Relaxed point defects in Ca4Nb2O9 (P21/c)

Each is one defect in a periodic cell, named by the atoms that it adds and removes. Nearby atoms may have rearranged, and its site needn't be the most stable one. Unless it was free, the lattice is the bulk crystal's, which may come from another functional.

Ti in place of one Ca atom (Ca31Nb16O72Ti, charge -4), relaxed in r2SCAN:
120
Lattice="0 -11.0443 0 9.8197 -5.5221 -0.0034 0.2963 0 14.1376" pbc="T T T"
Ca 4.91 -8.283 0.005
Ca 0 -5.523 0.007
Ca 4.911 -2.761 0.004
Ca 0.001 0 0.006
O 1.191 -9.221 0.724
O 1.167 -3.7 0.731
Ca 3.007 -10.928 1.006
Ca 3.001 -5.425 0.997
O 7.899 -10.37 1.053
O 7.9 -4.832 1.061
O 6.344 -7.129 1.331
O 6.323 -12.671 1.368
Ca 8.389 -13.654 1.51
O 5.1 -10.048 1.454
Ca 8.394 -8.171 1.526
O 3.364 -7.609 1.533
O 5.108 -4.527 1.452
O 3.366 -2.066 1.523
O 0.713 -1.087 1.844
O 0.684 -6.618 1.857
Nb 1.686 -8.243 2.347
Nb 6.563 -5.47 2.338
Nb 6.555 -10.99 2.362
Nb 1.708 -2.703 2.353
O 2.563 -9.936 3.124
O 2.629 -4.403 3.068
Ca 4.835 -2.774 3.231
O 9.772 -14.359 3.309
Ca 4.815 -8.297 3.251
O 9.795 -8.757 3.394
O 7.935 -6.557 3.533
O 6.997 -14.904 3.607
O 7.909 -12.088 3.567
O 6.965 -9.329 3.558
O 5.105 -11.57 3.793
O 5.118 -6.062 3.784
Ca 0.27 -11.076 3.892
Ca 0.257 -5.536 3.872
O 2.394 -7.14 4.043
O 2.384 -1.649 4.05
Nb 8.357 -13.771 4.757
Nb 3.353 -11.007 4.782
Nb 8.304 -8.224 4.762
Nb 3.36 -5.46 4.802
O 4.406 -3.884 5.221
O 4.232 -9.327 5.255
O 9.792 -12.79 5.643
Ca 6.535 -10.988 5.576
Ca 6.585 -5.386 5.579
O 1.719 -4.778 5.591
O 1.635 -10.565 5.79
O 8.563 -9.876 5.762
O 8.74 -15.427 5.903
O 9.609 -7.13 5.863
O 6.91 -7.605 6.004
O 6.988 -13.195 6.054
Ca 2.016 -8.272 6.141
Ca 1.941 -2.542 6.176
O 3.928 -11.981 6.385
O 3.833 -6.459 6.392
Ca 9.966 -11.044 7.073
Ca 5.058 -8.283 7.074
Ca 5.058 -2.76 7.074
Ti 0.149 0.001 7.073
O 6.284 -10.107 7.756
O 6.185 -4.586 7.761
Ca 8.178 -14.025 7.97
Ca 8.097 -8.292 8.013
O 3.209 -8.962 8.145
O 3.128 -3.369 8.093
O 1.375 -1.139 8.245
O 0.51 -9.438 8.282
O 1.554 -6.693 8.382
O 8.482 -5.999 8.356
O 0.322 -3.777 8.507
O 8.397 -11.79 8.558
Ca 3.531 -11.181 8.569
Ca 3.576 -5.574 8.571
O 5.707 -12.681 8.927
O 5.893 -7.244 8.893
Nb 6.756 -11.107 9.345
Nb 1.814 -8.343 9.386
Nb 6.764 -5.558 9.364
Nb 1.758 -2.795 9.391
O 7.732 -14.917 10.096
O 7.722 -9.428 10.106
Ca 9.859 -11.03 10.277
Ca 9.845 -5.489 10.253
O 4.999 -10.503 10.366
O 5.011 -4.999 10.352
O 3.118 -1.662 10.539
O 2.181 -10.008 10.615
O 3.151 -7.238 10.59
O 2.208 -4.48 10.578
O 0.322 -7.809 10.753
O 0.343 -2.206 10.838
Ca 5.28 -13.794 10.916
Ca 5.303 -8.268 10.895
O 7.554 -6.63 11.023
O 7.488 -12.164 11.081
Nb 8.411 -13.863 11.793
Nb 3.552 -11.097 11.81
Nb 8.43 -8.322 11.8
Nb 3.562 -5.577 11.784
O 9.404 -15.479 12.302
O 9.433 -9.948 12.291
O 6.752 -14.499 12.623
O 6.753 -8.957 12.614
Ca 1.722 -8.395 12.621
Ca 1.728 -2.916 12.636
O 5.008 -12.04 12.694
O 5.016 -6.519 12.693
O 3.77 -9.441 12.821
O 3.795 -3.896 12.777
O 2.216 -11.738 13.085
O 2.217 -6.195 13.093
Ca 7.109 -5.636 13.138
Ca 7.114 -11.141 13.15
O 8.95 -12.867 13.415
O 8.923 -7.346 13.424

Ti in place of one Ca atom (Ca31Nb16O72Ti, charge -3, atomic moments summing to 0.9 μB), loosely relaxed in r2SCAN:
120
Lattice="0 -11.0443 0 9.8197 -5.5221 -0.0034 0.2963 0 14.1376" pbc="T T T"
O 1.188 -9.216 0.715
O 1.178 -3.697 0.733
Ca 3.008 -10.921 1.005
Ca 3.001 -5.436 1.013
O 7.894 -4.83 1.043
O 7.899 -10.376 1.052
O 6.34 -7.123 1.312
O 6.316 -12.674 1.379
O 5.105 -4.522 1.447
Ca 8.386 -13.659 1.506
O 5.103 -10.046 1.452
Ca 8.384 -8.164 1.517
O 3.363 -7.619 1.525
O 3.365 -2.066 1.525
O 0.69 -6.617 1.845
O 0.708 -1.096 1.836
Nb 6.554 -10.992 2.347
Nb 1.687 -8.246 2.336
Nb 6.564 -5.47 2.323
Nb 1.712 -2.699 2.34
O 2.554 -9.931 3.117
O 2.626 -4.388 3.064
Ca 4.812 -8.291 3.246
Ca 4.847 -2.778 3.23
O 9.77 -14.358 3.3
O 9.786 -8.758 3.379
O 7.93 -6.562 3.51
O 7.003 -14.903 3.591
O 7.907 -12.085 3.569
O 6.961 -9.332 3.558
O 5.103 -11.56 3.789
O 5.116 -6.06 3.771
Ca 0.27 -11.077 3.884
Ca 0.264 -5.532 3.86
O 2.397 -7.128 4.034
O 2.374 -1.636 4.043
Nb 8.362 -13.77 4.748
Nb 3.359 -11.001 4.783
Nb 8.301 -8.217 4.755
Nb 3.364 -5.462 4.803
O 4.2 -9.31 5.247
O 4.416 -3.89 5.215
O 9.791 -12.788 5.633
Ca 6.561 -11.002 5.565
Ca 6.579 -5.374 5.565
O 1.724 -4.777 5.586
O 1.634 -10.557 5.786
O 8.568 -9.863 5.763
O 9.612 -7.127 5.833
O 8.74 -15.424 5.887
O 6.994 -13.205 6.045
O 6.909 -7.607 5.977
Ca 2.018 -8.264 6.128
Ca 1.937 -2.545 6.162
O 3.928 -11.983 6.377
O 3.835 -6.459 6.39
Ti 0.148 -11.041 7.064
Ca 5.058 -8.285 7.065
Ca 0.15 -5.523 7.067
Ca 5.059 -2.762 7.065
O 6.284 -10.11 7.741
O 6.19 -4.586 7.752
Ca 8.182 -14.024 7.967
Ca 8.103 -8.306 8.005
O 3.124 -3.361 8.087
O 3.211 -8.964 8.152
O 1.378 -1.143 8.24
O 0.508 -9.441 8.291
O 8.485 -6.015 8.345
O 1.548 -6.702 8.371
O 8.394 -11.79 8.546
O 0.329 -3.78 8.497
Ca 3.538 -11.194 8.564
Ca 3.558 -5.566 8.567
O 5.701 -12.676 8.915
O 5.918 -7.256 8.882
Nb 6.755 -11.105 9.327
Nb 6.756 -5.568 9.348
Nb 1.815 -8.349 9.374
Nb 1.755 -2.799 9.386
O 7.742 -14.934 10.086
O 7.722 -9.442 10.096
Ca 9.849 -5.49 10.244
Ca 9.857 -11.033 10.271
O 5.018 -5.006 10.343
O 5.003 -10.508 10.358
O 3.115 -1.661 10.538
O 2.19 -10.006 10.619
O 3.16 -7.234 10.575
O 2.213 -4.482 10.561
O 0.329 -7.808 10.754
O 0.351 -2.207 10.83
Ca 5.27 -13.789 10.901
Ca 5.307 -8.275 10.886
O 7.564 -6.634 11.011
O 7.491 -12.181 11.066
Nb 8.408 -13.868 11.791
Nb 3.556 -11.097 11.807
Nb 8.433 -8.318 11.794
Nb 3.564 -5.574 11.783
O 9.411 -15.47 12.294
O 9.431 -9.95 12.286
O 6.754 -14.501 12.604
O 6.755 -8.95 12.605
Ca 1.736 -8.401 12.61
Ca 1.732 -2.908 12.624
O 5.013 -12.045 12.684
O 5.015 -6.521 12.68
O 3.778 -9.445 12.819
O 3.801 -3.892 12.751
O 2.226 -11.736 13.088
Ca 7.117 -11.131 13.118
O 2.221 -6.192 13.083
Ca 7.111 -5.647 13.123
O 8.939 -12.869 13.4
O 8.933 -7.348 13.415
Ca 5.208 -8.283 14.133
Ca 0.298 -5.522 14.135
Ca 5.207 -2.762 14.134
Ca 0.298 0 14.136

Ti in place of one Ca atom (Ca31Nb16O72Ti, charge -1, atomic moments summing to 2.7 μB), relaxed in r2SCAN:
120
Lattice="0 -11.0443 0 9.8197 -5.5221 -0.0034 0.2963 0 14.1376" pbc="T T T"
O 1.187 -9.215 0.723
O 1.186 -3.705 0.731
Ca 2.989 -10.936 1.032
Ca 3.001 -5.435 1.041
O 7.881 -4.849 1.041
O 7.885 -10.378 1.051
O 6.33 -7.138 1.345
O 6.313 -12.674 1.399
O 5.11 -4.526 1.449
Ca 8.381 -13.679 1.504
O 5.1 -10.057 1.455
Ca 8.391 -8.157 1.521
O 3.357 -7.633 1.53
O 3.367 -2.076 1.53
O 0.69 -6.627 1.847
O 0.714 -1.102 1.827
Nb 6.548 -10.986 2.329
Nb 1.688 -8.236 2.334
Nb 6.552 -5.478 2.318
Nb 1.714 -2.705 2.333
O 2.547 -9.923 3.129
O 2.627 -4.377 3.072
Ca 4.852 -2.781 3.241
O 9.767 -14.358 3.308
Ca 4.822 -8.289 3.263
O 9.791 -8.755 3.374
O 7.93 -6.577 3.519
O 7.009 -14.92 3.593
O 7.909 -12.104 3.576
O 6.962 -9.355 3.561
O 5.089 -11.558 3.803
O 5.114 -6.054 3.772
Ca 0.271 -11.085 3.87
Ca 0.258 -5.524 3.862
O 2.398 -7.119 4.027
O 2.371 -1.619 4.038
Nb 8.364 -13.771 4.761
Nb 3.358 -11.009 4.797
Nb 8.312 -8.217 4.765
Nb 3.363 -5.459 4.814
O 4.412 -3.89 5.224
O 4.205 -9.326 5.253
O 9.786 -12.796 5.633
Ca 6.571 -10.986 5.561
Ca 6.581 -5.388 5.564
O 1.722 -4.785 5.587
O 8.583 -9.864 5.744
O 1.638 -10.556 5.775
O 9.613 -7.13 5.833
O 8.732 -15.418 5.887
O 6.999 -13.203 6.036
O 6.916 -7.619 5.979
Ca 2.025 -8.267 6.101
Ca 1.939 -2.555 6.143
O 3.912 -11.984 6.375
O 3.835 -6.46 6.39
Ca 5.06 -8.283 7.064
Ca 0.149 -5.522 7.067
Ca 5.059 -2.762 7.065
Ti 0.149 -0.001 7.067
O 6.284 -10.107 7.739
O 6.206 -4.585 7.755
Ca 8.18 -14.012 7.987
Ca 8.093 -8.301 8.028
O 3.118 -3.365 8.094
O 3.203 -8.948 8.151
O 1.386 -1.15 8.243
O 0.506 -9.437 8.296
O 1.536 -6.703 8.386
O 8.48 -6.012 8.355
O 8.397 -11.782 8.543
O 0.333 -3.77 8.497
Ca 3.538 -11.18 8.566
Ca 3.548 -5.581 8.569
O 5.706 -12.677 8.906
O 5.913 -7.241 8.877
Nb 6.755 -11.108 9.316
Nb 6.76 -5.559 9.333
Nb 1.807 -8.35 9.364
Nb 1.755 -2.796 9.37
O 7.747 -14.949 10.092
O 7.72 -9.448 10.103
Ca 9.86 -11.042 10.268
Ca 9.848 -5.483 10.26
O 5.029 -5.009 10.327
O 5.004 -10.513 10.358
O 3.109 -1.647 10.537
O 2.188 -9.99 10.611
O 3.157 -7.212 10.569
O 2.211 -4.463 10.554
O 0.328 -7.812 10.756
O 0.352 -2.21 10.823
Ca 5.266 -13.786 10.89
Ca 5.297 -8.278 10.867
O 7.572 -6.644 11
O 7.491 -12.19 11.058
Nb 8.405 -13.863 11.798
Nb 3.567 -11.089 11.813
Nb 8.431 -8.331 11.796
Nb 3.571 -5.581 11.801
O 9.404 -15.466 12.303
O 9.429 -9.94 12.284
O 6.751 -14.492 12.601
O 6.762 -8.932 12.6
Ca 1.728 -8.41 12.61
Ca 1.737 -2.888 12.627
O 5.008 -12.042 12.683
O 5.018 -6.51 12.676
O 3.805 -3.893 12.733
O 3.789 -9.429 12.786
O 2.237 -11.72 13.09
Ca 7.117 -11.131 13.089
O 2.233 -6.187 13.079
Ca 7.13 -5.633 13.099
O 8.933 -12.861 13.4
O 8.932 -7.353 13.408
Ca 5.208 -8.283 14.134
Ca 0.298 -5.522 14.136
Ca 5.207 -2.761 14.134
Ca 0.298 -0.001 14.136
